Relaxed structures: amorphous Ge18As16Sb5Te61

A learned potential made each cell by melting and quenching, and DFT then relaxed it at 0 K.

A cell of the glass, with its volume free (As15Ge18Sb5Te60), relaxed in r2SCAN+rVV10:
98
Lattice="14.9283 0 0 0 14.9283 0 0 0 14.9283" pbc="T T T"
Te 11.107 13.884 0.12
Te 11.258 3.355 0.542
Te 0.672 4.017 0.81
Te 6.66 2.485 0.937
Te 13.025 11.601 0.874
As 5.053 4.605 0.977
Te 0.479 9.968 1.12
Te 3.178 7.458 1.249
Sb 4.655 9.934 1.224
Ge 13.659 1.769 1.543
Ge 14.099 6.126 1.596
Te 6.426 12.688 1.765
Ge 11.97 5.078 2.342
Te 9.744 6.431 2.483
Te 0.716 14.798 2.463
Te 6.656 8.6 2.79
Ge 13.583 13.308 2.807
Te 11.534 0.042 3.066
Te 2.854 10.992 3.184
Ge 7.507 10.976 3.469
Te 10.083 11.134 3.54
Te 6.983 1.881 3.625
Te 0.447 7.162 3.589
Ge 4.732 12.718 3.773
Te 4.062 0.269 4.028
Te 9.481 3.071 4.293
Te 12.88 3.64 4.325
Te 6.011 5.171 4.914
Te 12.186 8.08 4.934
Te 13.835 11.908 5.041
Te 2.037 3.507 5.057
Ge 14.917 5.103 5.11
Te 3.559 7.814 5.273
As 12.448 0.514 5.628
Te 6.194 11.572 5.658
Ge 10.026 12.366 5.844
As 6.112 7.6 5.933
Ge 10.172 1.32 6.149
Sb 9.648 8.229 6.073
Te 8.379 14.356 6.159
Ge 3.722 5.122 6.35
Ge 14.307 8.602 6.484
As 3.097 0.361 6.55
As 12.215 13.203 6.606
Te 2.76 12.706 6.998
As 8.673 4.712 7.203
Te 14.429 5.963 7.547
Te 9.384 10.572 7.643
Te 2.972 8.978 7.675
Te 5.281 1.013 7.976
Ge 4.564 3.528 8.17
Sb 0.155 13.086 8.327
Te 10.038 2.751 8.373
Te 10.01 6.672 8.407
Ge 2.091 6.226 8.462
Te 5.52 7.194 8.595
Te 13.174 9.881 8.602
Te 6.496 12.586 9.09
Te 1.369 0.624 9.216
Te 6.8 4.697 9.164
Sb 14.136 2.412 9.719
As 0.588 9.669 9.826
Te 12.147 0.408 9.95
Te 2.764 4.014 9.996
Sb 3.989 12.798 10.39
Te 0.737 7.156 10.63
Te 7.712 14.562 10.614
Te 3.816 10.028 10.911
Te 0.627 13.182 11.117
Te 7.713 9.087 11.234
Te 11.375 4.279 11.542
Te 11.927 7.663 11.539
Te 10.866 11.775 11.654
As 3.864 0.892 12.165
Ge 11.631 1.67 12.2
As 0.426 2.083 12.193
Te 14.812 10.556 12.229
Ge 10.11 9.319 12.281
Ge 8.631 12.872 12.413
Te 5.813 2.634 12.506
As 4.803 6.171 12.625
As 5.056 13.697 12.718
Te 9.167 1.569 12.993
Te 6.916 10.994 13.044
Te 0.091 4.503 13.055
Ge 2.485 10.252 13.246
Te 8.042 5.45 13.328
Te 2.499 7.398 13.44
Te 13.609 0.684 13.686
As 3.987 4.085 13.694
As 11.912 5.489 13.834
As 8.634 14.347 14.419
Te 2.641 0.9 14.526
Te 3.113 13.03 14.48
As 6.127 6.583 14.681
Ge 9.865 6.621 14.748
Te 13.956 7.968 14.695
Te 9.884 9.201 14.865

A cell of the glass, with its volume free (As17Ge18Sb5Te62), relaxed in r2SCAN+rVV10:
102
Lattice="15.1063 0 0 0 15.1063 0 0 0 15.1063" pbc="T T T"
Te 7.305 3.627 0.061
As 9.906 3.767 0.353
Te 10.679 7.462 0.373
Te 0.019 0.364 0.462
Ge 10.175 1.242 0.563
Te 2.122 4.16 0.581
Te 14.75 7.878 0.645
Te 7.658 0.508 0.921
Te 6.714 6.272 0.915
Te 8.21 12.899 1.007
As 2.547 10.373 1.264
As 3.835 8.283 1.432
Te 6.298 9.391 1.404
Te 3.87 1.003 1.846
Ge 12.475 10.553 1.872
Ge 0.598 5.784 1.992
As 12.573 8.052 2.151
As 1.332 1.786 2.344
As 8.821 6.905 2.315
Te 11.702 0.05 2.363
Te 4.157 12.095 2.528
Te 14.454 11.963 2.705
Te 9.916 4.633 2.974
Ge 9.878 13.335 2.968
Te 13.921 4.355 3.133
Sb 0.573 9.445 3.59
Te 10.526 10.883 3.606
Ge 9.08 1.722 3.806
As 5.269 9.671 3.843
Te 2.084 6.703 3.966
Te 0.382 14.91 4.109
Te 4.995 0.823 4.337
Te 6.73 3.009 4.444
As 6.936 11.283 4.736
Te 2.475 3.471 4.82
As 3.054 12.816 4.892
Te 8.499 14.352 4.937
Te 6.588 7.411 5.129
Ge 0.326 5.02 5.326
Te 10.207 7.298 5.417
Te 2.222 10.479 5.714
Ge 1.31 1.408 5.947
Te 10.742 2.569 5.894
Te 14.27 8.788 6.069
Te 12.737 6.518 6.23
As 12.366 14.457 6.185
Te 5.346 12.628 6.36
Ge 7.338 9.558 6.498
Te 13.061 11.964 6.486
Sb 8.671 4.148 6.949
Ge 4.59 6.972 7.137
Ge 10.035 14.973 7.206
Te 9.818 9.417 7.298
Te 14.591 2.577 7.411
Te 4.828 4.165 7.356
Te 2.859 0.14 7.636
Ge 13.36 0.368 8.173
Te 6.487 0.627 8.316
Te 1.402 6.245 8.263
Te 5.616 9.973 8.409
Te 9.328 12.537 8.53
Ge 14.267 11.771 8.783
Te 10.633 4.936 8.948
As 8.106 2.592 9.064
Ge 2.765 4.132 9.075
Te 1.425 10.345 9.057
Te 6.145 7.347 9.281
Te 11.342 1.16 9.618
As 2.539 1.723 9.675
As 6.227 4.142 9.658
Sb 13.805 6.649 9.787
Te 14.726 14.07 9.886
Ge 5.027 1.98 10.05
As 9.524 6.869 10.363
Ge 2.758 7.398 10.45
Te 12.834 10.341 10.525
Sb 10.882 13.589 10.618
Te 13.96 3.941 10.698
Te 6.581 13.145 10.75
Ge 0.184 9.993 11.341
Te 3.353 4.941 11.505
Te 11.691 7.113 11.948
As 4.347 14.252 11.86
Te 0.399 7.462 12.022
Te 8.811 10.164 12.076
Te 8.223 5.552 12.235
Te 8.816 14.654 12.253
Te 9.854 3.181 12.415
Ge 12.139 4.522 12.495
Te 5.365 1.443 12.568
Te 4.854 9.728 12.656
As 6.731 11.613 12.917
Te 0.796 11.795 13.111
Te 0.982 1.42 13.232
Te 11.347 0.575 13.429
As 0.498 4.011 13.552
Ge 3.171 11.155 14.041
Te 2.886 7.536 14.264
Te 4.286 13.518 14.372
Te 12.046 11.265 14.523
Te 13.233 4.053 14.81
Sb 9.514 10.194 14.813

A cell of the glass, with its volume free (As15Ge18Sb5Te60), relaxed in r2SCAN+rVV10:
98
Lattice="14.7247 0 0 0 14.7247 0 0 0 14.7247" pbc="T T T"
Te 13.282 7.918 0.066
As 7.04 6.487 0.2
As 1.477 13.086 0.193
Te 7.567 10.463 0.339
Sb 5.731 4.141 0.366
Sb 2.891 6.892 0.516
As 5.306 8.207 0.64
Te 7.228 0.018 1.147
Te 1.586 0.662 1.45
Te 3.776 12.192 1.355
Te 14.576 11.447 1.541
As 12.707 13.317 1.9
Ge 13.358 4.208 2.039
Ge 13.23 1.609 2.138
Te 10.502 1.704 2.106
Te 3.613 4.73 2.286
Te 11.265 5.866 2.294
As 10.284 12.554 2.33
As 7.997 6.788 2.488
Te 10.158 9.957 2.594
Ge 14.688 7.665 2.665
Te 2.407 8.671 2.918
Te 5.521 1.219 2.988
Te 5.984 8.224 3.423
Ge 10.096 3.838 3.522
Te 7.535 4.456 3.608
Ge 4.159 13.759 3.579
Te 0.223 5.269 3.884
Ge 3.827 6.668 4.366
Te 13.289 9.175 4.443
Te 5.849 11.953 4.461
Te 0.439 13.631 4.492
As 2.078 2.205 4.723
Te 13.469 1.176 4.876
Te 10.161 12.934 4.903
Sb 8.378 0.425 5.184
Sb 12.277 6.512 5.347
As 2.682 14.607 5.45
Te 4.171 3.453 5.769
Te 11.257 3.514 5.896
Te 9.505 7.326 5.971
Te 2.174 10.879 6.033
As 6.242 13.839 6.244
Te 1.481 7.061 6.621
Te 8.353 10.434 6.609
Ge 14.715 9.359 6.74
Te 0.685 2.436 6.933
Te 13.254 12.511 6.944
Ge 9.474 5.027 7.193
Te 7.331 3.574 7.367
Te 5.357 7.224 7.388
Te 9.851 0.296 7.601
Ge 0.972 12.128 7.994
As 7.493 12.594 8
Te 3.028 3.483 8.309
Te 12.723 7.137 8.288
Ge 6.815 9.172 8.305
Sb 2.943 8.351 8.644
As 0.042 5.492 8.881
Te 11.583 11.414 8.89
Te 6.051 0.655 9.034
Te 5.385 11.284 8.999
As 8.376 1.877 9.082
Te 2.456 13.89 9.179
Te 12.218 2.297 9.439
As 13.757 0.159 9.647
Te 10.606 5.338 9.579
As 8.52 8.154 9.818
Te 0.442 10.297 9.805
Te 1.593 6.641 10.644
Ge 12.034 13.34 10.578
Ge 13.707 4.041 10.67
Te 5.014 2.53 11.048
Te 6.99 6.527 11.167
Te 2.422 11.741 11.271
Te 1.138 2.764 11.41
Ge 8.727 4.489 11.403
Te 8.786 10.282 11.379
Te 9.89 14.686 11.372
As 0.105 0.395 11.883
Te 12.285 7.709 12.069
Te 5.532 13.009 12.115
Te 4.761 8.566 12.438
Te 7.351 2.506 12.55
Ge 12.518 5.145 12.606
Te 13.199 12.036 12.565
Ge 6.469 10.64 12.711
Te 4.034 4.954 13.011
Te 12.943 1.37 13.482
Te 2.419 9.732 13.489
Te 10.199 4.399 13.599
Ge 9.22 8.642 13.639
Te 9.536 13.282 13.722
Te 3.381 1.131 14.072
Ge 12.128 13.729 14.243
Te 14.493 5.142 14.49
Ge 5.133 13.944 14.535
Te 11.266 10.113 14.721

A cell of the glass, with its volume free (As17Ge18Sb5Te62), relaxed in r2SCAN+rVV10:
102
Lattice="15.0108 0 0 0 15.0108 0 0 0 15.0108" pbc="T T T"
Te 3.387 1.535 0.251
Ge 8.673 7.078 0.331
Ge 7.769 10.963 0.42
Te 8.201 14.761 0.448
As 10.209 11.129 0.631
Te 4.238 12.464 0.606
Te 12.057 5.257 0.73
Te 13.894 12.628 0.697
As 12.199 14.696 0.662
Te 2.913 7.964 0.76
Te 8.638 3.733 1.146
Te 13.688 7.389 1.439
Ge 6.652 12.905 1.417
Ge 10.226 13.433 1.555
As 7.527 8.828 1.657
Te 1.378 10.057 1.772
Ge 14.684 2.554 1.998
As 9.896 5.83 2.11
Te 1.503 4.316 2.524
Te 10.043 9.587 2.772
Te 0.832 0.376 2.892
Te 12.298 2.703 3.125
Te 4.89 1.539 3.202
Sb 5.223 8.301 3.183
Te 12.732 10.634 3.256
Te 5.458 5.37 3.367
Te 3.806 13.362 3.882
Te 6.564 12.914 4.04
Te 14.121 6.806 4.093
Te 10.137 13.965 4.14
Te 2.638 10.696 4.236
Sb 2.275 2.258 4.521
Te 8.318 2.671 4.767
As 11.931 8.036 4.979
Sb 13.319 0.903 5.12
Ge 8.229 6.364 5.146
Ge 11.709 12.088 5.134
Te 6.975 8.992 5.43
As 6.16 1.276 5.489
Te 14.562 3.337 5.946
As 14.644 10.228 5.937
Ge 5.18 5.001 6.016
Te 2.937 6.39 5.993
Te 10.828 5.897 6.171
Te 14.025 12.763 6.165
Te 2.675 14.527 6.514
As 4.601 2.735 6.773
As 10.588 10.62 6.806
Te 11.336 0.586 7.131
As 9.61 2.618 7.059
As 12.615 9.188 7.079
Te 3.711 11.016 7.296
Te 7.191 5.684 7.525
Te 7.393 12.245 7.537
Te 14.453 6.548 7.634
Sb 5.189 8.526 7.7
As 8.087 0.964 8.083
Te 1.187 10.28 8.225
Te 0.586 0.116 8.418
Ge 0.217 2.683 8.372
Ge 1.909 6.167 8.42
Ge 6.067 2.246 8.734
As 11.33 11.998 8.731
Te 10.486 6.696 9.032
Te 7.094 9.839 9.316
Te 4.738 0.078 9.488
Te 2.269 3.86 9.521
Ge 12.895 5.611 9.486
Te 8.982 12.803 9.672
Te 13.085 3.045 9.872
As 9.183 3.678 10.262
Te 2.512 7.934 10.255
Te 9.267 1.032 10.411
Ge 13.888 9.293 10.559
Te 6.53 3.928 10.733
Te 11.241 10.164 10.674
Te 13.965 12.939 10.721
Te 6.597 7.538 11.194
Te 3.137 11.934 11.274
Te 1.701 0.983 11.41
Ge 10.765 6.665 11.807
Te 13.49 6.83 11.756
Te 3.75 6.088 12.009
Te 6.02 15.002 11.987
Ge 0.792 12.148 12.399
Ge 14.163 0.138 12.533
Te 10.467 4.114 12.501
Ge 12.398 11.805 12.771
Te 7.168 11.065 12.915
Te 14.682 9.902 13.149
Te 11.359 14.672 13.207
Sb 3.572 14.135 13.309
Te 5.303 2.641 13.416
As 5.952 8.827 13.369
Te 3.397 9.599 13.402
Te 1.534 5.169 13.476
Ge 1.613 2.588 13.551
Te 10.334 8.369 13.792
As 7.611 5.165 14.153
As 0.646 13.902 14.171
Te 14.136 2.475 14.417
Te 5.113 5.216 14.963

A cell of the glass, with its volume free (As15Ge18Sb5Te60), relaxed in r2SCAN+rVV10:
98
Lattice="14.8937 0 0 0 14.8937 0 0 0 14.8937" pbc="T T T"
Ge 6.667 11.656 0.082
Te 0.372 4.655 0.436
Te 0.603 11.114 0.372
Te 6.785 4.239 0.461
Te 10.806 3.172 0.696
Te 6.272 6.935 0.696
Te 12.838 7.691 0.896
Te 4.289 3.247 1.017
Te 1.448 0.255 1.158
Ge 12.412 1.214 1.156
Te 7.713 0.124 1.414
Te 4.357 13.152 1.431
Ge 9.842 13.486 1.386
As 8.821 9.437 1.753
Te 2.507 7.841 1.869
Ge 0.543 12.989 2.311
Te 14.578 2.007 2.441
Ge 10.778 8.039 2.437
Ge 0.805 9.754 2.797
Te 12.915 12.4 2.856
As 11.462 14.617 2.865
Te 9.519 5.779 3.043
Te 9.428 11.556 3.139
Ge 7.108 7.286 3.245
Sb 14.179 7.241 3.381
Te 5.63 9.871 3.609
As 8.617 2.475 3.813
Te 2.154 11.805 4.027
As 8.53 14.864 3.968
Te 13.202 4.63 4.134
Ge 3.857 7.946 4.055
Te 6.008 2.306 4.231
Te 2.952 0.62 4.636
Te 5.206 5.708 4.563
Te 12.007 8.698 4.678
Te 2.34 3.31 4.848
As 6.256 14.707 5.006
Te 14.342 14.562 5.664
Sb 10.865 5.965 5.756
Te 8.839 9.635 5.94
Te 11.87 1.869 6.05
Te 2.694 8.824 6.227
As 6.171 9.62 6.18
Ge 0.054 3.023 6.268
Te 9.415 3.253 6.304
Te 0.214 5.691 6.689
Te 9.404 13.44 6.656
As 8.501 7.189 6.772
Te 4.981 11.868 6.934
Te 14.489 10.103 7.15
Sb 1.924 14.505 7.115
As 7.409 0.215 7.181
Te 12.053 11.331 7.201
Ge 6.005 5.738 7.382
Ge 13.024 13.759 7.76
Ge 3.881 7.149 7.913
Te 5.435 3.118 7.998
As 11.111 0.347 8.232
Te 1.631 2.089 8.451
Te 12.468 6.157 8.473
As 6.603 13.2 8.521
Te 1.821 5.92 9.089
Ge 8.686 7.662 9.211
Ge 10.827 11.057 9.64
Te 14.823 13.391 9.636
Te 4.47 14.311 9.6
Te 2.692 10.83 9.719
Te 4.89 8.689 9.804
Te 8.367 10.213 9.775
Te 12.661 2.152 9.855
Sb 14.644 8.05 9.954
Te 8.248 1.259 10.3
Te 6.684 6.42 10.325
As 6.455 3.202 10.419
Ge 0.126 1.109 10.614
Te 10.793 13.451 10.642
Te 10.782 6.999 10.661
Te 12.566 10.008 11.256
As 4.524 12.24 11.295
Te 4.394 2.011 11.721
Ge 13.213 12.649 11.745
Te 1.437 9.544 11.846
Te 9.627 4.71 11.885
Te 14.082 6.02 11.914
Sb 11.717 2.864 12.692
Te 3.269 6.228 12.73
As 2.882 13.372 12.783
Te 9.13 1.702 12.94
Te 6.829 13.498 12.946
Te 1.02 2.764 13.423
Ge 3.457 3.727 13.463
As 0.897 6.753 13.757
Te 4.851 9.894 13.85
Te 12.975 14.883 13.841
As 4.7 14.639 14.03
Te 9.068 10.132 14.126
Te 10.808 12.529 14.085
Ge 3.122 11.68 14.563

A cell of the glass, with its volume free (As17Ge18Sb5Te62), relaxed in r2SCAN+rVV10:
102
Lattice="15.0463 0 0 0 15.0463 0 0 0 15.0463" pbc="T T T"
Te 5.487 11.389 0.29
Te 12.141 3.903 0.413
Te 7.593 3.641 0.75
Te 10.853 8.703 0.812
Te 8.534 10.268 0.842
Te 3.532 0.173 0.938
As 0.805 6.993 0.862
As 13.265 0.822 1.006
Te 6.927 6.394 1.024
As 4.395 5.758 1.223
Te 3.18 8.111 1.188
Ge 3.337 12.62 1.243
Te 14.129 13.408 1.327
Te 1.649 2.979 1.775
As 10.336 5.16 1.852
Te 10.823 0.732 2.263
Te 0.463 5.322 2.84
As 11.139 12.244 2.839
Ge 11.778 9.889 2.934
Ge 10.04 3.094 3.214
Te 14.324 9.721 3.221
As 2.6 11.21 3.213
Te 7.196 0.404 3.4
As 7.559 2.998 3.362
As 5.744 8.787 3.355
Te 4.464 0.396 3.564
Te 8.649 11.747 3.617
Te 12.075 6.237 3.703
Ge 14.301 13.74 3.889
Te 14.356 1.219 4.539
Te 4.949 11.049 4.474
Te 4.132 4.985 4.607
As 10.69 8.423 4.593
Ge 7.937 8.742 4.67
Te 7.857 6.09 4.796
Te 1.63 13.047 4.837
As 12.256 12.815 4.973
Ge 4.496 7.526 5.102
Te 2.025 8.458 5.063
Te 11.225 3.666 5.486
Sb 13.919 10.839 5.807
Ge 0.62 3.941 6.375
Te 10.368 1.153 6.521
Te 3.465 2.116 6.538
Te 8.989 12.301 6.537
Ge 12.93 0.767 6.72
Te 13.801 5.881 6.824
Te 11.843 9.153 6.813
Te 4.842 13.644 6.923
Ge 9.184 5.35 7.017
Ge 4.838 4.338 7.123
Te 7.386 9.831 7.054
Te 7.337 3.402 7.36
Te 5.38 7.623 7.537
Te 1.784 9.67 7.493
Sb 4.256 11.075 8.027
Te 1.246 5.864 8.1
Te 13.045 13.594 8.101
Ge 7.242 13.941 8.116
Te 14.15 2.475 8.372
As 1.609 14.431 8.376
Ge 2.981 1.347 8.923
Te 8.862 7.107 9.354
Ge 8.552 2.044 9.687
Te 4.013 4.865 9.695
Te 10.914 3.45 9.771
Te 9.888 11.244 9.764
Sb 14.626 0.042 9.948
Te 13.503 9.448 9.926
Te 2.406 12.423 9.889
Te 6.558 12.138 10.145
As 2.059 3.233 10.304
Te 5.117 0.808 10.352
Te 6.455 8.051 10.744
As 12.323 11.654 10.744
Te 10.145 14.947 10.936
Ge 9.416 5.164 11.006
Te 3.787 9.143 11.644
As 10.063 9.269 11.623
Te 13.655 4.857 11.653
Ge 4.32 13.42 11.665
Te 7.585 3.522 11.822
Te 0.735 6.638 11.937
Te 0.038 10.632 11.906
Ge 3.302 1.932 12.034
Sb 8.414 13 12.142
Te 7.75 9.472 12.884
As 11.289 11.038 12.94
Te 2.143 14.804 12.876
Sb 10.397 1.808 13.089
Ge 4.054 11.231 13.135
Te 10.127 6.477 13.209
Te 6.555 14.924 13.179
Te 12.654 0.097 13.613
As 4.077 5.508 13.815
As 12.621 5.954 13.809
Te 4.6 2.959 14.027
Te 13.318 9.742 13.962
Ge 1.611 5.484 14.09
Te 0.466 3.153 14.308
Te 1.775 11.594 14.4
Te 8.721 0.401 15.033
